Relaxed surfaces of Cd4Sb3As (P21)

Miller indices refer to the conventional cell with roughly a = 6.4 Å, b = 8.2 Å, c = 8.4 Å, beta = 90.2°. A slab's termination, or an adsorbate's site, needn't be the most stable one. Unless it was free, the lattice is the bulk crystal's, which may come from another functional.

A (001) slab (4 As, 16 Cd and 12 Sb atoms), relaxed in r2SCAN+rVV10:
32
Lattice="6.3703 0 0 0 8.169 0 0 0 29.423" pbc="T T F"
Sb 3.992 3.647 7.208
As 5.537 7.698 7.47
Cd 3.35 1.073 7.935
Cd 6.24 5.26 7.967
Sb 0.86 0.585 9.197
Sb 2.321 4.72 9.231
Cd 5.666 2.869 9.537
Cd 3.948 6.954 9.628
Cd 2.531 2.966 11.42
Cd 0.409 7.095 11.427
Sb 4.114 0.655 11.789
Sb 5.47 4.615 11.782
As 0.817 3.527 13.478
Sb 2.288 7.557 13.524
Cd 3.316 4.959 13.624
Cd 6.16 1.065 13.797
Cd 0.232 5.15 15.626
Cd 3.077 0.874 15.798
Sb 4.105 3.473 15.899
As 5.575 7.612 15.945
Sb 0.923 0.531 17.641
Sb 2.279 4.74 17.634
Cd 5.984 3.011 17.996
Cd 3.862 7.051 18.003
Cd 2.444 2.87 19.795
Cd 0.727 6.953 19.886
Sb 4.072 0.636 20.192
Sb 5.532 4.67 20.226
Cd 0.153 1.175 21.456
Cd 3.043 5.158 21.488
As 0.856 3.614 21.953
Sb 2.401 7.732 22.215

A (001) slab (4 As, 16 Cd and 12 Sb atoms), relaxed in r2SCAN+rVV10:
32
Lattice="6.3703 0 0 0 8.169 0 0 0 29.358" pbc="T T F"
Sb 3.996 0.533 7.26
Sb 5.622 4.391 7.376
Cd 6.211 7.023 7.913
Cd 3.144 2.992 8.189
Sb 2.289 7.536 9.197
As 0.805 3.477 9.324
Cd 5.788 1.235 9.587
Cd 3.942 5.36 9.597
Cd 0.415 5.21 11.341
Cd 2.849 1.021 11.365
As 5.509 7.585 11.636
Sb 4.152 3.473 11.723
Sb 0.866 0.474 13.353
Sb 2.316 4.719 13.458
Cd 3.644 7.199 13.573
Cd 6.146 3.028 13.699
Cd 0.239 7.113 15.659
Cd 2.741 3.115 15.785
Sb 4.069 0.634 15.9
Sb 5.519 4.558 16.005
Sb 2.233 7.557 17.635
As 0.876 3.501 17.722
Cd 5.971 1.125 18.017
Cd 3.536 5.105 17.993
Cd 2.443 1.275 19.761
Cd 0.597 5.32 19.771
As 5.58 7.562 20.034
Sb 4.096 3.452 20.161
Cd 3.241 7.076 21.169
Cd 0.174 2.939 21.445
Sb 0.763 0.307 21.982
Sb 2.389 4.618 22.098

A (100) slab (4 As, 16 Cd and 12 Sb atoms), relaxed in r2SCAN+rVV10 with the first 16 atoms held:
32
Lattice="8.169 0 0 0 8.4381 0 0 0 25.7533" pbc="T T F"
Sb 4.596 1.327 10.406
As 7.607 5.422 10.478
Cd 3.034 7.494 11.031
Cd 1.074 3.308 11.059
Cd 5.159 5.141 11.54
Cd 7.118 0.955 11.568
As 3.523 3.027 12.121
Sb 0.512 7.122 12.193
Sb 7.558 2.98 13.56
Sb 4.749 7.193 13.587
Cd 3.087 1.028 13.97
Cd 0.921 5.21 14.324
Cd 5.005 3.245 14.646
Cd 7.172 7.426 15
Sb 0.665 1.261 15.383
Sb 3.474 5.474 15.41
Sb 7.534 2.96 6.83
Sb 4.819 7.152 6.922
Cd 3.047 0.525 7.995
Cd 0.94 4.793 8.151
Cd 5.369 3.379 8.5
Cd 6.933 7.483 8.726
Sb 0.535 1.344 8.875
Sb 3.536 5.54 8.899
Sb 4.551 1.354 16.902
As 7.685 5.467 16.935
Cd 1.427 3.499 17.195
Cd 2.733 7.613 17.267
Cd 5.296 4.654 17.651
Cd 7.078 0.527 17.797
As 3.549 3.037 18.693
Sb 0.532 7.002 18.876

A (010) slab (4 As, 16 Cd and 12 Sb atoms), relaxed in r2SCAN+rVV10 with the first 16 atoms held:
32
Lattice="6.3703 0 0 -0.0074 8.4381 0 0 0 28.759" pbc="T T F"
Cd 3.7 1.021 11.328
Cd 0.262 7.489 11.275
Sb 2.256 5.465 11.714
As 5.546 3.021 11.764
Sb 0.892 1.322 12.837
Sb 4.077 7.186 12.99
Cd 3.021 3.237 13.246
Cd 6.125 5.136 13.4
Cd 6.101 0.949 15.359
Cd 2.663 7.418 15.413
Sb 4.107 2.973 15.799
As 0.817 5.417 15.848
Sb 5.471 7.116 16.922
Sb 2.286 1.252 17.075
Cd 3.342 5.202 17.331
Cd 0.237 3.302 17.484
Sb 4.123 2.958 7.199
As 0.84 5.386 7.467
Cd 5.951 1.036 8.023
Cd 2.548 7.283 8.071
Sb 5.439 6.87 8.782
Sb 2.353 1.475 8.877
Cd 3.262 4.725 9.203
Cd 0.065 3.624 9.316
Cd 3.792 0.503 19.36
Cd 0.391 7.832 19.368
As 5.462 2.795 19.853
Sb 2.238 5.606 19.888
Cd 2.799 2.96 20.579
Cd 5.823 5.266 20.653
Sb 0.705 1.318 21.362
Sb 3.993 7.16 21.49

A (111) slab (6 As, 24 Cd and 18 Sb atoms), relaxed in r2SCAN+rVV10 with the first 19 atoms held:
48
Lattice="10.3592 0 0 3.9128 9.8172 0 0 0 27.0692" pbc="T T F"
Cd 5.306 0.393 11.188
Cd 8.995 3.022 11.244
Cd 10.36 0.127 11.508
Cd 3.376 2.627 11.767
As 2.584 0.027 12.226
Cd 7.431 7.279 12.403
Cd 12.242 7.109 12.56
Sb 10.61 4.734 12.808
Sb 4.564 6.517 13.038
Sb 10.564 9.197 13.408
Sb 8.777 1.192 13.728
Sb 4.45 3.904 14.068
Cd 7.23 3.513 14.271
As 8.709 5.839 14.273
Cd 1.526 3.152 14.738
Sb 2.375 0.458 14.825
Cd 5.301 7.643 15.506
Cd 5.078 0.454 15.561
Cd 10.355 7.376 15.826
As 6.464 2.712 7.858
Cd 4.311 4.232 8.043
Sb 4.212 7.273 8.242
Cd 8.514 4.228 8.3
Sb 8.512 9.19 8.538
Cd 7.299 0.28 8.703
Cd 5.772 9.562 8.79
Sb 10.414 1.976 8.9
Sb 2.089 3.776 9.582
Sb 8.425 6.652 9.727
As 12.756 8.315 9.906
Cd 11.132 6.167 10.037
Cd 5.539 5.95 10.376
Sb 6.242 3.124 10.545
Cd 9.975 0.164 16.115
As 12.975 7.297 16.642
Cd 3.397 4.626 16.683
Cd 8.32 4.457 16.819
Sb 6.542 2.26 17.213
Sb 10.948 3.819 17.393
Sb 6.844 6.653 17.581
Sb 8.856 8.507 18.158
Cd 3.228 0.996 18.362
Cd 8.083 0.409 18.648
Sb 10.825 1.297 18.626
As 4.587 3.261 18.679
Cd 10.583 6.215 18.847
Cd 4.782 5.918 19.224
Sb 12.894 7.616 19.335
